Relaxed crystal structures

MgSbSe2Br (C2/m), relaxed in rev-vdW-DF2:
{"group": "C2/m", "cell": {"a": 13.092, "b": 3.977, "c": 10.017, "beta": 89.31}, "sites": [["Mg", "2a", 0, 0, 0], ["Mg", "2c", 0, 0, 0.5], ["Sb", "4i", 0.2865, 0, 0.1923], ["Se", "4i", 0.0755, 0, 0.7531], ["Se", "4i", 0.3615, 0, 0.9454], ["Br", "4i", 0.3713, 0, 0.5719]]}

NaMgSb (P4/nmm), relaxed in rev-vdW-DF2:
{"group": "P4/nmm", "origin": 2, "cell": {"a": 4.627, "c": 7.655}, "sites": [["Mg", "2a", 0.75, 0.25, 0], ["Sb", "2c", 0.25, 0.25, 0.2279], ["Na", "2c", 0.25, 0.25, 0.6411]]}

BaMg2Sb2 (P-3m1), relaxed in rev-vdW-DF2:
{"group": "P-3m1", "cell": {"a": 4.785, "c": 8.117}, "sites": [["Ba", "1a", 0, 0, 0], ["Mg", "2d", "1/3", "2/3", 0.6243], ["Sb", "2d", "1/3", "2/3", 0.266]]}

KMgSb (P4/nmm), relaxed in rev-vdW-DF2:
{"group": "P4/nmm", "origin": 2, "cell": {"a": 4.795, "c": 8.22}, "sites": [["Mg", "2a", 0.75, 0.25, 0], ["Sb", "2c", 0.25, 0.25, 0.2038], ["K", "2c", 0.25, 0.25, 0.647]]}

Na2Mg2BiSb (P4mm), relaxed in rev-vdW-DF2:
{"group": "P4mm", "cell": {"a": 4.674, "c": 7.718}, "sites": [["Mg", "2c", 0.5, 0, 0], ["Sb", "1a", 0, 0, 0.2252], ["Bi", "1b", 0.5, 0.5, 0.7642], ["Na", "1a", 0, 0, 0.6375], ["Na", "1b", 0.5, 0.5, 0.3494]]}

K2Mg2BiSb (P4mm), relaxed in rev-vdW-DF2:
{"group": "P4mm", "cell": {"a": 4.844, "c": 8.288}, "sites": [["Mg", "2c", 0.5, 0, 0], ["Sb", "1a", 0, 0, 0.2012], ["Bi", "1b", 0.5, 0.5, 0.7889], ["K", "1a", 0, 0, 0.6435], ["K", "1b", 0.5, 0.5, 0.3458]]}

K2MgZnSb2 (P-4m2), relaxed in rev-vdW-DF2:
{"group": "P-4m2", "cell": {"a": 4.69, "c": 8.157}, "sites": [["Mg", "1a", 0, 0, 0], ["Zn", "1b", 0.5, 0.5, 0], ["Sb", "2g", 0, 0.5, 0.2019], ["K", "2g", 0, 0.5, 0.6532]]}

Rb2Mg2BiSb (P4mm), relaxed in rev-vdW-DF2:
{"group": "P4mm", "cell": {"a": 4.918, "c": 8.567}, "sites": [["Mg", "2c", 0.5, 0, 0], ["Sb", "1a", 0, 0, 0.1905], ["Bi", "1b", 0.5, 0.5, 0.7999], ["Rb", "1a", 0, 0, 0.6424], ["Rb", "1b", 0.5, 0.5, 0.3473]]}

LiMgSb (F-43m), relaxed in rev-vdW-DF2:
{"group": "F-43m", "cell": {"a": 6.636}, "sites": [["Mg", "4a", 0, 0, 0], ["Li", "4b", 0.5, 0.5, 0.5], ["Sb", "4c", 0.25, 0.25, 0.25]]}

K2Mg2BiSb (P4/nmm), relaxed in rev-vdW-DF2:
{"group": "P4/nmm", "origin": 2, "cell": {"a": 4.839, "c": 16.611}, "sites": [["Mg", "2a", 0.75, 0.25, 0], ["Mg", "2b", 0.75, 0.25, 0.5], ["Sb", "2c", 0.25, 0.25, 0.1], ["Bi", "2c", 0.25, 0.25, 0.6062], ["K", "2c", 0.25, 0.25, 0.3209], ["K", "2c", 0.25, 0.25, 0.8276]]}
